Relaxed point defects in MgSiAs2 (I-42d)

Each is one defect in a periodic cell, named by the atoms that it adds and removes. Nearby atoms may have rearranged, and its site needn't be the most stable one. Unless it was free, the lattice is the bulk crystal's, which may come from another functional.

One interstitial H atom (As24HMg12Si12, charge +1), loosely relaxed in r2SCAN+rVV10:
49
Lattice="-8.8613 2.9538 -5.3171 -2.9538 8.8613 5.3171 2.9538 8.8613 -5.3171" pbc="T T T"
Mg -5.881 8.829 -7.987
Si -2.845 11.709 -7.919
Mg -6.139 14.902 -7.87
As -4.413 10.522 -6.65
As -7.371 7.15 -6.643
As -7.377 13.035 -6.64
Si -5.795 5.947 -5.407
Mg -8.83 8.89 -5.367
Mg -2.924 8.857 -5.296
Mg 2.858 8.861 -5.265
Si -5.863 11.811 -5.317
Si -5.908 17.718 -5.315
As -6.995 4.347 -4.045
As -4.602 7.369 -3.976
As -7.151 10.331 -4.018
As -1.247 10.35 -3.978
As -4.596 13.287 -3.998
As -7.156 16.22 -4.006
As 1.256 7.345 -3.946
H -7.21 5.397 -2.977
Mg -2.918 5.882 -2.663
Si -0.011 8.845 -2.665
Si -5.898 8.856 -2.693
Mg -8.854 11.787 -2.701
Si -5.87 14.756 -2.69
Mg -2.933 11.816 -2.646
Mg -2.94 17.717 -2.597
As -4.426 10.111 -1.35
As -7.347 13.471 -1.387
As -1.47 1.721 -1.299
As -4.415 4.224 -1.308
As -7.379 7.602 -1.349
As -1.491 7.606 -1.333
As -10.335 10.173 -1.281
As -1.454 13.513 -1.322
As -4.428 16.011 -1.308
Si -2.943 2.979 0.028
Mg -5.897 5.932 0.013
Si -2.964 8.864 -0.001
Mg -5.878 11.804 -0.018
Mg 0.002 11.798 -0.003
Si -2.949 14.745 0.007
As -1.701 4.53 1.294
As -4.238 7.416 1.344
As -7.532 10.297 1.316
As -1.675 10.322 1.32
As -4.205 13.26 1.331
Si -2.933 11.789 2.647
Si -2.968 5.963 2.677

One interstitial H atom (As24HMg12Si12, charge -1), loosely relaxed in r2SCAN+rVV10:
49
Lattice="-8.8613 2.9538 -5.3171 -2.9538 8.8613 5.3171 2.9538 8.8613 -5.3171" pbc="T T T"
Mg -5.84 8.871 -8.047
Si -3.256 12.25 -7.678
H -4.04 13.332 -6.812
As -7.366 7.212 -6.73
As -4.464 10.552 -6.604
As -7.363 13.042 -6.648
Si -5.905 5.948 -5.389
Mg -2.922 8.855 -5.382
Mg -2.98 14.647 -5.384
Mg -8.857 8.825 -5.315
Si -5.956 11.756 -5.254
Mg -8.833 14.742 -5.335
As -7.223 4.453 -4.218
As -4.632 7.393 -4.018
As 1.285 7.364 -4.016
As -1.245 10.311 -4.012
As -7.131 16.203 -4.014
As -7.231 10.308 -3.917
As -4.645 13.232 -3.95
Mg -2.91 5.915 -2.732
Si 0.022 8.838 -2.679
Mg -2.94 11.771 -2.652
Si -5.878 14.741 -2.663
Mg -8.732 5.822 -2.624
Si -5.898 8.839 -2.648
Mg -8.891 11.814 -2.58
As -1.457 1.649 -1.406
As -1.45 13.472 -1.355
As -4.382 16.025 -1.37
As -4.267 4.249 -1.302
As -7.358 7.6 -1.299
As -1.458 7.577 -1.347
As -10.33 10.047 -1.324
As -4.428 10.108 -1.301
As -7.358 13.509 -1.322
Si -2.878 2.901 -0.017
Si -2.95 8.814 0
Si -2.93 14.744 -0.041
Si -8.796 8.892 0.061
Mg -6.005 11.724 0.074
As -4.225 7.326 1.305
As -1.663 10.307 1.312
As -4.213 13.257 1.259
As -1.615 4.346 1.356
As -7.762 10.434 1.481
Mg -5.957 8.894 2.513
Si -2.922 5.855 2.613
Si -2.937 11.807 2.608
Mg -2.975 8.799 5.209

One interstitial H atom (As24HMg12Si12, atomic moments summing to 0.4 μB), relaxed in r2SCAN+rVV10:
49
Lattice="-8.8613 2.9538 -5.3171 -2.9538 8.8613 5.3171 2.9538 8.8613 -5.3171" pbc="T T T"
Mg -5.934 11.819 -10.578
Mg -5.889 8.841 -7.971
As -4.413 10.552 -6.661
As -7.375 13.086 -6.683
As -7.384 7.166 -6.632
Si -5.881 11.853 -5.352
Si -5.883 5.923 -5.328
Mg -2.947 8.862 -5.313
As -7.088 4.411 -3.955
As -4.633 7.394 -3.97
As 1.268 7.36 -3.962
As -1.244 10.34 -4.005
As -7.164 10.38 -4.034
As -4.61 13.323 -4.027
As -7.167 16.244 -4.013
Si -5.808 2.871 -2.655
Mg -2.931 5.908 -2.667
Si -5.902 8.922 -2.701
Si -0.002 8.857 -2.671
Mg -8.857 11.83 -2.663
Mg -2.929 11.845 -2.706
Si -5.88 14.774 -2.691
Mg -8.856 5.942 -2.634
H -7.117 4.974 -2.146
As -7.41 7.7 -1.386
As -4.405 10.158 -1.367
As -1.445 1.674 -1.327
As -4.371 4.183 -1.334
As -1.479 7.612 -1.336
As -10.369 10.17 -1.33
As -7.367 13.52 -1.345
As -1.467 13.522 -1.346
As -4.423 16.033 -1.322
Mg -5.984 5.885 -0.196
Si -2.909 2.947 -0.001
Mg 0.006 5.927 -0.009
Si -8.884 8.894 -0.02
Si -2.969 8.868 -0.019
Mg -5.889 11.825 -0.023
Mg 0.003 11.816 -0.031
Si -2.949 14.761 -0.003
As -4.264 7.345 1.235
As -1.662 4.442 1.331
As -7.537 10.296 1.304
As -1.678 10.334 1.308
As -4.208 13.28 1.33
Si -2.969 5.932 2.616
Si -2.933 11.801 2.648
Mg -5.867 8.821 2.651
